Relaxed surfaces of Rb2Zn3Se4 (Ibam)

Miller indices refer to the conventional cell with roughly a = 6.0 Å, b = 11.5 Å, c = 13.9 Å. A slab's termination, or an adsorbate's site, needn't be the most stable one. Unless it was free, the lattice is the bulk crystal's, which may come from another functional.

A (001) slab (8 Rb, 16 Se and 12 Zn atoms), relaxed in r2SCAN:
36
Lattice="5.9662 0 0 0 11.6259 0 0 0 29.957" pbc="T T F"
Rb 4.265 1.297 8.502
Rb 4.685 7.11 8.502
Se 1.307 1.54 10.034
Se 4.264 4.242 10.045
Se 1.676 7.353 10.034
Se 4.686 10.055 10.045
Zn 5.963 3.192 11.426
Zn 2.986 9.005 11.426
Zn 2.923 2.666 11.502
Zn 2.933 5.791 11.461
Zn 0.06 8.478 11.502
Zn 0.05 11.604 11.461
Se 4.617 1.519 12.848
Se 4.332 7.332 12.848
Se 1.605 4.294 12.908
Se 1.378 10.107 12.908
Rb 1.58 1.424 15
Rb 4.563 4.389 14.957
Rb 1.403 7.237 15
Rb 4.386 10.202 14.957
Se 4.588 1.519 17.048
Se 4.361 7.332 17.048
Se 1.634 4.294 17.109
Se 1.349 10.107 17.109
Zn 5.917 0.022 18.496
Zn 2.98 2.621 18.531
Zn 5.906 3.147 18.455
Zn 3.033 5.835 18.496
Zn 0.003 8.434 18.531
Zn 3.043 8.96 18.455
Se 1.281 1.571 19.912
Se 4.29 4.273 19.923
Se 1.703 7.384 19.912
Se 4.659 10.086 19.923
Rb 1.281 4.516 21.455
Rb 1.702 10.329 21.455

A (001) slab (8 Rb, 16 Se and 12 Zn atoms), relaxed in r2SCAN with the first 14 atoms held:
36
Lattice="5.9662 0 0 0 11.6259 0 0 0 27.863" pbc="T T F"
Zn 0 0 11.464
Zn 2.983 2.65 11.464
Zn 0 3.163 11.464
Zn 2.983 5.813 11.464
Zn 0 8.463 11.464
Zn 2.983 8.976 11.464
Se 4.627 1.529 12.884
Se 1.644 4.284 12.884
Se 4.322 7.342 12.884
Se 1.339 10.097 12.884
Rb 1.595 1.42 14.978
Rb 4.578 4.393 14.978
Rb 1.388 7.233 14.978
Rb 4.371 10.206 14.978
Rb 4.382 1.408 8.245
Rb 1.399 4.405 8.245
Rb 4.567 7.221 8.245
Rb 1.584 10.218 8.245
Se 1.361 1.518 9.962
Se 4.344 4.295 9.962
Se 1.622 7.33 9.962
Se 4.605 10.108 9.962
Se 4.591 1.505 16.763
Se 1.608 4.308 16.763
Se 4.358 7.318 16.763
Se 1.375 10.121 16.763
Zn 0 0 18.24
Zn 2.983 5.813 18.24
Zn 3.049 2.57 18.358
Zn 0.066 3.243 18.358
Zn 5.901 8.383 18.358
Zn 2.917 9.056 18.358
Se 1.292 1.541 19.603
Se 4.275 4.272 19.603
Se 1.691 7.354 19.603
Se 4.674 10.085 19.603

A (123) slab (16 Rb, 32 Se and 24 Zn atoms), relaxed in r2SCAN:
72
Lattice="9.5963 0 0 -3.3331 16.3228 0 0 0 27.0681" pbc="T T F"
Zn -0.69 10.754 8.445
Se 1.705 11.105 8.482
Zn -1.342 14.904 8.544
Zn 1.159 2.279 8.634
Se 1.012 15.13 8.642
Se 0.242 0.104 8.691
Se 3.405 3.161 8.716
Rb 6.612 1.631 8.825
Se 2.758 7.19 8.846
Se -0.381 4.089 8.926
Rb 5.947 5.747 8.945
Rb 4.197 13.804 8.893
Se -1.263 8.569 9.016
Rb 5.01 9.845 9.035
Se -2.057 12.622 9.001
Zn 1.799 5.02 9.416
Zn 1.135 8.871 9.601
Zn 0.668 12.892 9.728
Zn 1.089 15.574 11.063
Zn 3.702 3.17 11.168
Zn 3.065 7.064 11.322
Se 3.525 15.876 11.682
Se 6.093 3.54 11.775
Rb -1.014 6.309 11.821
Se 5.302 7.937 11.893
Se 4.531 11.932 11.921
Rb -0.239 2.245 12.007
Se 2.191 4.908 12.039
Se 1.447 8.91 12.091
Rb -1.8 10.509 12.071
Se 0.589 13.309 12.115
Rb -2.721 14.678 12.097
Se 3.196 0.974 12.259
Zn 3.664 9.743 12.627
Zn 2.97 13.692 12.734
Zn 5.632 1.305 12.894
Zn 6.275 3.971 14.174
Zn 5.604 7.907 14.334
Zn 4.91 11.855 14.441
Se 8.711 4.302 14.809
Se 0.12 0.368 15.03
Rb 1.699 6.921 14.971
Se -1.612 8.289 14.953
Rb 0.777 11.09 14.997
Se -2.469 12.688 14.978
Rb 2.55 3.031 15.061
Se 4.043 9.666 15.147
Se 3.272 13.661 15.175
Rb -0.009 15.29 15.248
Se 5.814 1.736 15.293
Se 5.049 5.722 15.386
Zn 5.508 14.535 15.746
Zn 8.205 2.105 15.9
Zn 7.485 6.024 16.005
Zn -1.69 8.706 17.34
Zn -2.157 12.728 17.467
Zn 0.512 0.255 17.652
Rb 3.564 11.753 18.033
Se 2.691 1.187 18.142
Se 1.035 8.976 18.067
Se 0.241 13.029 18.052
Rb 2.627 15.851 18.123
Rb 5.295 3.644 18.243
Rb 4.377 7.795 18.176
Se 5.816 14.409 18.222
Se 8.502 2.115 18.352
Zn 1.152 2.996 18.435
Se 2.069 5.171 18.377
Se 7.562 6.468 18.426
Zn 0.32 6.694 18.524
Se 6.869 10.493 18.586
Zn -0.333 10.845 18.623

A (010) slab (8 Rb, 16 Se and 12 Zn atoms), relaxed in r2SCAN:
36
Lattice="5.9662 0 0 0 14.057 0 0 0 27.0124" pbc="T T F"
Rb 4.474 0 8.873
Rb 1.492 7.028 8.873
Se 1.492 2.002 9.269
Se 4.475 5.026 9.269
Se 4.475 9.031 9.269
Se 1.492 12.055 9.269
Zn 0 3.514 10.304
Zn 2.983 3.514 10.306
Zn 0 10.543 10.304
Zn 2.983 10.543 10.306
Rb 1.49 0 12.039
Rb 4.476 7.028 12.039
Se 4.474 2.121 12.08
Se 1.492 4.907 12.08
Se 1.492 9.15 12.08
Se 4.474 11.936 12.08
Zn 0 3.514 13.504
Zn 2.983 3.514 13.508
Zn 0 10.543 13.504
Zn 2.983 10.543 13.508
Se 1.491 2.121 14.932
Se 4.476 4.907 14.932
Se 4.476 9.15 14.932
Se 1.491 11.936 14.932
Rb 4.473 0 14.973
Rb 1.493 7.028 14.973
Zn 0 3.514 16.706
Zn 2.983 3.514 16.708
Zn 0 10.543 16.706
Zn 2.983 10.543 16.708
Se 4.475 2.002 17.743
Se 1.492 5.026 17.743
Se 1.492 9.031 17.743
Se 4.475 12.055 17.743
Rb 1.491 0 18.139
Rb 4.475 7.028 18.139

A (011) slab (8 Rb, 16 Se and 12 Zn atoms), relaxed in r2SCAN:
36
Lattice="5.9662 0 0 2.9831 9.1208 0 0 0 33.5047" pbc="T T F"
Se 4.366 0.457 7.975
Rb 7.305 6.325 8.813
Zn 2.535 0.881 9.313
Zn 5.652 0.954 9.891
Se 1.306 2.784 9.944
Se 4.343 7.84 10.24
Rb 4.346 4.294 11.23
Se 4.549 0.832 12.14
Zn 5.936 8.096 12.105
Se 7.333 6.021 12.391
Zn 2.966 7.896 12.406
Rb 1.564 2.491 13.398
Se 4.585 8.164 14.234
Zn 5.976 6.118 14.486
Se 4.634 4.051 14.787
Rb 4.559 0.617 15.664
Zn 2.985 4.441 16.55
Se 7.303 6.248 16.571
Se 1.646 2.309 16.933
Zn 5.965 4.116 16.954
Rb 4.39 7.94 17.84
Se 4.315 4.506 18.718
Zn 2.973 2.439 19.019
Se 4.364 0.393 19.271
Rb 7.385 6.066 20.107
Zn 5.983 0.661 21.098
Se 1.617 2.536 21.114
Zn 3.013 0.461 21.399
Se 4.401 7.725 21.364
Rb 4.603 4.263 22.274
Se 4.606 0.717 23.265
Se 7.643 5.773 23.561
Zn 3.298 7.603 23.614
Zn 6.414 7.676 24.192
Rb 1.644 2.232 24.692
Se 4.583 8.1 25.53
